Relaxed point defects in Hg3ZnSe4 (I-42m)

Each is one defect in a periodic cell, named by the atoms that it adds and removes. Nearby atoms may have rearranged, and its site needn't be the most stable one. Unless it was free, the lattice is the bulk crystal's, which may come from another functional.

One interstitial C atom (CHg24Se32Zn8), relaxed in r2SCAN+rVV10 with the lattice free:
65
Lattice="-12.026 0.0149 -0.0221 5.9833 5.9834 -12.0472 0.0742 -24.0076 24.0944" pbc="T T T"
Se 1.551 4.429 -10.445
Hg -0.178 2.965 -9.013
Hg -5.992 3.121 -9.018
Zn -6.057 0.09 -6.061
Hg 2.932 2.955 -6.052
Zn -0.004 0.019 -5.972
Hg -3.062 2.833 -6.014
Se -4.63 -1.312 -4.654
Se -7.491 1.418 -4.586
Se 1.333 -1.427 -4.509
Se -1.45 1.356 -4.509
Hg -0.152 -2.985 -2.886
Hg -3.007 -0.129 -2.886
Hg 2.961 -0.04 -2.944
Se 1.612 -4.373 -1.42
Se -7.574 -1.548 -1.356
Se -1.655 -1.632 -1.209
C -4.265 -4.242 -0.947
Hg 0.016 -5.857 0.072
Zn -9.005 -3.013 0.053
Zn -3.16 -3.137 0.265
Se -7.555 -4.456 1.352
Se -10.386 -1.522 1.42
Se -1.577 -4.41 1.602
Hg 5.983 -8.934 2.962
Hg -3.041 -6.138 3.034
Hg 3.084 -6.035 2.962
Hg -0.023 -8.948 3.096
Se -10.611 -4.605 4.509
Se 1.427 -10.591 4.628
Se -7.401 -7.378 4.632
Se -4.626 -4.603 4.587
Se -1.452 -7.425 4.714
Hg -9.005 -8.983 6.013
Hg -3.173 -9.023 6.034
Zn 0.038 -11.98 6.057
Se -1.55 -10.692 7.413
Se -7.318 -10.591 7.393
Se -4.588 -13.452 7.461
Hg 3.266 -12.463 8.689
Hg -0.444 -8.752 8.689
Hg 5.995 -15.04 9.104
Hg -0.123 -15.067 9.152
Hg -3.048 -12.142 9.152
Se -9.93 -9.907 9.372
Se -4.343 -16.362 10.638
Se 1.662 -16.389 10.627
Se -7.554 -13.535 10.691
Se -1.494 -13.512 10.783
Hg -11.714 -11.691 11.593
Hg -5.954 -17.972 12.024
Hg 0.178 -17.985 12.12
Zn -9.019 -14.966 12.1
Zn -2.965 -14.984 12.136
Se -10.462 -13.515 13.399
Se -1.557 -16.443 13.494
Se -7.528 -16.347 13.467
Se -4.425 -13.575 13.494
Hg -2.914 -18.025 15.143
Hg -8.868 -17.936 15.077
Se -10.611 -16.571 16.557
Se -7.373 -19.391 16.699
Se -1.39 -19.454 16.761
Zn -11.899 -18.001 18.034
Se -4.658 -19.551 19.46
